Relaxed structures: Fm-3m Co2MnSi(111) on P213 RhSi(100)

5 cells of Co2MnSi(111) on 3 of RhSi(100), with [1-21] along [011]; the film is strained by +0.7% and −3.1% in the plane and +1.3% along its normal. The learned potential PET-MAD placed the film on the substrate, for up to three pairs of terminations. DFT then relaxed up to 6 Å on each side of the interface, with the rest of the substrate held and the rest of the film rigid, and the same atoms of each slab alone.

The strained slab of Fm-3m Co2MnSi(111) alone (40 Co, 20 Mn and 20 Si atoms), relaxed in r2SCAN+rVV10:
80
Lattice="4.6776 4.6776 0 -9.3552 4.6776 0 0 0 25.6" pbc="T T F"
Mn -0.911 1.977 6.585
Mn 2.831 2.912 6.585
Mn -7.46 3.848 6.585
Mn -3.718 4.783 6.585
Mn 0.024 5.719 6.585
Co 1.244 1.325 7.582
Co -5.305 3.196 7.582
Co -1.563 4.132 7.582
Co 2.179 5.067 7.582
Co -4.369 6.938 7.582
Si -3.127 2.567 8.369
Si 0.615 3.502 8.369
Si 4.357 4.438 8.369
Si -5.934 5.373 8.369
Si -2.192 6.309 8.369
Co -0.948 1.939 9.125
Co 2.794 2.874 9.125
Co -7.497 3.81 9.125
Co -3.755 4.745 9.125
Co -0.012 5.681 9.125
Mn 1.224 1.303 9.976
Mn -5.324 3.175 9.976
Mn -1.582 4.11 9.976
Mn 2.16 5.045 9.976
Mn -4.389 6.917 9.976
Co -3.154 2.537 10.791
Co 0.588 3.473 10.791
Co 4.33 4.408 10.791
Co -5.961 5.344 10.791
Co -2.219 6.279 10.791
Si -0.974 1.91 11.58
Si 2.768 2.846 11.58
Si -7.523 3.781 11.58
Si -3.78 4.717 11.58
Si -0.039 5.652 11.58
Co 1.204 1.279 12.393
Co -5.345 3.15 12.393
Co -1.603 4.086 12.393
Co 2.139 5.021 12.393
Co -4.41 6.892 12.393
Mn -3.162 2.526 13.207
Mn 0.58 3.462 13.207
Mn 4.322 4.397 13.207
Mn -5.969 5.333 13.207
Mn -2.227 6.269 13.207
Co -0.979 1.903 14.022
Co 2.763 2.838 14.022
Co -7.528 3.774 14.022
Co -3.786 4.709 14.022
Co -0.044 5.645 14.022
Si 1.204 1.279 14.837
Si -5.345 3.15 14.837
Si -1.603 4.086 14.837
Si 2.139 5.021 14.837
Si -4.41 6.892 14.837
Co -3.162 2.526 15.652
Co 0.58 3.462 15.652
Co 4.322 4.397 15.652
Co -5.969 5.333 15.652
Co -2.227 6.269 15.652
Mn -0.979 1.903 16.467
Mn 2.763 2.838 16.467
Mn -7.528 3.774 16.467
Mn -3.786 4.709 16.467
Mn -0.044 5.645 16.467
Co 1.204 1.279 17.282
Co -5.345 3.15 17.282
Co -1.603 4.086 17.282
Co 2.139 5.021 17.282
Co -4.41 6.892 17.282
Si -3.162 2.526 18.096
Si 0.58 3.462 18.096
Si 4.322 4.397 18.096
Si -5.969 5.333 18.096
Si -2.227 6.269 18.096
Co -0.979 1.903 18.911
Co 2.763 2.838 18.911
Co -7.528 3.774 18.911
Co -3.786 4.709 18.911
Co -0.044 5.645 18.911

The interface (40 Co, 20 Mn, 30 Rh and 50 Si atoms), relaxed in r2SCAN+rVV10:
140
Lattice="4.6776 4.6776 0 -9.3552 4.6776 0 0 0 38.4" pbc="T T F"
Si -0.51 1.924 7.335
Si -5.188 6.602 7.335
Si -0.51 6.602 7.335
Rh -2.799 2.722 7.354
Rh 1.879 2.722 7.354
Rh -2.799 7.4 7.354
Si -7.427 5.088 8.001
Si -2.75 5.088 8.001
Si 1.928 5.088 8.001
Rh -5.114 4.27 8.134
Rh -0.437 4.27 8.134
Rh 4.241 4.27 8.134
Rh 0.424 1.891 9.605
Si -1.905 2.77 9.55
Rh -4.253 6.569 9.605
Rh 0.424 6.569 9.605
Si -6.582 7.448 9.55
Si -1.905 7.448 9.55
Si -4.247 4.249 10.409
Si 0.431 4.249 10.409
Rh -6.584 5.128 10.443
Rh -1.906 5.128 10.443
Rh 2.772 5.128 10.443
Si -4.247 8.927 10.409
Si -0.439 1.909 11.891
Rh -2.784 2.797 11.876
Rh 1.894 2.797 11.876
Si -5.116 6.587 11.891
Si -0.439 6.587 11.891
Rh -2.784 7.474 11.876
Rh -5.145 4.225 12.723
Si 1.919 5.122 12.729
Rh -0.487 4.199 12.785
Si -7.396 5.065 12.769
Si -2.809 5.083 12.788
Rh -5.126 8.886 12.788
Rh 0.561 1.833 14.124
Rh -4.16 6.496 14.206
Rh 0.449 6.583 14.16
Si -6.455 7.284 14.159
Si -2.072 2.942 14.315
Si -1.88 7.492 14.275
Si 0.574 4.3 14.907
Rh 2.789 5.346 15.011
Si -4.276 8.883 15.089
Rh -6.528 5.021 15.217
Rh -1.889 5.228 15.204
Rh 2.03 2.919 16.287
Si -4.18 5.133 16.26
Si -0.343 2.139 16.398
Si -0.421 6.645 16.469
Rh -2.903 2.966 16.687
Rh -3.186 7.391 16.656
Rh -0.07 4.317 17.201
Rh 4.065 4.678 17.27
Si -7.54 5.512 17.301
Rh -5.626 3.824 17.747
Si 1.836 5.498 18.093
Si -2.059 4.67 18.254
Si -4.869 7.342 18.33
Co -1.245 2.379 18.771
Co 2.289 3.308 18.832
Co -4.11 5.316 18.869
Co -0.386 6.265 18.87
Co -7.93 4.245 19.009
Mn -3.451 3.09 19.63
Mn -6.366 5.866 19.678
Mn -2.537 6.846 19.669
Mn 0.206 4.02 19.753
Mn 3.944 4.916 19.776
Co 0.841 1.825 20.546
Co -5.648 3.73 20.488
Co 1.792 5.589 20.508
Co -1.935 4.671 20.566
Co -4.761 7.427 20.603
Si -1.306 2.458 21.308
Si 2.397 3.387 21.334
Si -4.119 5.278 21.349
Si -0.372 6.247 21.334
Si -7.855 4.343 21.356
Co -3.477 3.102 22.111
Co 0.237 4.041 22.148
Co -6.299 5.905 22.14
Co -2.556 6.843 22.13
Co 3.973 4.957 22.163
Mn -5.659 3.733 22.939
Mn 0.876 1.86 22.956
Mn -1.925 4.675 22.972
Mn 1.811 5.61 22.954
Mn -4.729 7.472 22.985
Co -1.292 2.499 23.765
Co 2.446 3.435 23.77
Co -7.833 4.371 23.771
Co -4.096 5.303 23.773
Co -0.352 6.249 23.768
Si -3.469 3.129 24.571
Si 0.274 4.065 24.571
Si 4.016 5 24.571
Si -6.275 5.936 24.571
Si -2.533 6.871 24.571
Co 0.897 1.882 25.386
Co -5.651 3.753 25.386
Co -1.909 4.688 25.386
Co 1.833 5.624 25.386
Co -4.716 7.495 25.386
Mn -1.286 2.506 26.201
Mn 2.456 3.441 26.201
Mn -7.834 4.377 26.201
Mn -4.092 5.312 26.201
Mn -0.35 6.248 26.201
Co -3.469 3.129 27.016
Co 0.274 4.065 27.016
Co 4.016 5 27.016
Co -6.275 5.936 27.016
Co -2.533 6.871 27.016
Si 0.897 1.882 27.831
Si -5.651 3.753 27.831
Si -1.909 4.688 27.831
Si 1.833 5.624 27.831
Si -4.716 7.495 27.831
Co -1.286 2.506 28.646
Co 2.456 3.441 28.646
Co -7.834 4.377 28.646
Co -4.092 5.312 28.646
Co -0.35 6.248 28.646
Mn -3.469 3.129 29.46
Mn 0.274 4.065 29.46
Mn 4.016 5 29.46
Mn -6.275 5.936 29.46
Mn -2.533 6.871 29.46
Co 0.897 1.882 30.275
Co -5.651 3.753 30.275
Co -1.909 4.688 30.275
Co 1.833 5.624 30.275
Co -4.716 7.495 30.275
Si -1.286 2.506 31.09
Si 2.456 3.441 31.09
Si -7.834 4.377 31.09
Si -4.092 5.312 31.09
Si -0.35 6.248 31.09

The strained slab of Fm-3m Co2MnSi(111) alone (40 Co, 20 Mn and 20 Si atoms), relaxed in r2SCAN+rVV10:
80
Lattice="4.6776 4.6776 0 -9.3552 4.6776 0 0 0 25.6" pbc="T T F"
Co -1.571 2.365 6.788
Co 2.171 3.301 6.788
Co -8.12 4.236 6.788
Co -4.378 5.172 6.788
Co -0.636 6.107 6.788
Mn -3.736 3.007 7.582
Mn 0.006 3.942 7.582
Mn 3.748 4.878 7.582
Mn -6.543 5.813 7.582
Mn -2.801 6.749 7.582
Co 0.641 1.772 8.357
Co -5.907 3.643 8.357
Co -2.165 4.579 8.357
Co 1.577 5.514 8.357
Co -4.972 7.385 8.357
Si -1.538 2.399 9.144
Si 2.204 3.334 9.144
Si -8.087 4.27 9.144
Si -4.345 5.205 9.144
Si -0.603 6.141 9.144
Co -3.72 3.024 9.992
Co 0.022 3.959 9.992
Co 3.764 4.895 9.992
Co -6.527 5.83 9.992
Co -2.785 6.766 9.992
Mn 0.657 1.789 10.774
Mn -5.891 3.66 10.774
Mn -2.149 4.595 10.774
Mn 1.593 5.531 10.774
Mn -4.956 7.402 10.774
Co -1.516 2.422 11.594
Co 2.226 3.358 11.594
Co -8.064 4.293 11.594
Co -4.322 5.229 11.594
Co -0.58 6.165 11.594
Si -3.693 3.051 12.393
Si 0.049 3.987 12.393
Si 3.791 4.922 12.393
Si -6.5 5.858 12.393
Si -2.758 6.793 12.393
Co 0.672 1.804 13.207
Co -5.876 3.675 13.207
Co -2.134 4.611 13.207
Co 1.608 5.546 13.207
Co -4.941 7.417 13.207
Mn -1.51 2.428 14.022
Mn 2.232 3.363 14.022
Mn -8.059 4.299 14.022
Mn -4.317 5.234 14.022
Mn -0.575 6.17 14.022
Co -3.693 3.051 14.837
Co 0.049 3.987 14.837
Co 3.791 4.922 14.837
Co -6.5 5.858 14.837
Co -2.758 6.793 14.837
Si 0.672 1.804 15.652
Si -5.876 3.675 15.652
Si -2.134 4.611 15.652
Si 1.608 5.546 15.652
Si -4.941 7.417 15.652
Co -1.51 2.428 16.467
Co 2.232 3.363 16.467
Co -8.059 4.299 16.467
Co -4.317 5.234 16.467
Co -0.575 6.17 16.467
Mn -3.693 3.051 17.282
Mn 0.049 3.987 17.282
Mn 3.791 4.922 17.282
Mn -6.5 5.858 17.282
Mn -2.758 6.793 17.282
Co 0.672 1.804 18.096
Co -5.876 3.675 18.096
Co -2.134 4.611 18.096
Co 1.608 5.546 18.096
Co -4.941 7.417 18.096
Si -1.51 2.428 18.911
Si 2.232 3.363 18.911
Si -8.059 4.299 18.911
Si -4.317 5.234 18.911
Si -0.575 6.17 18.911
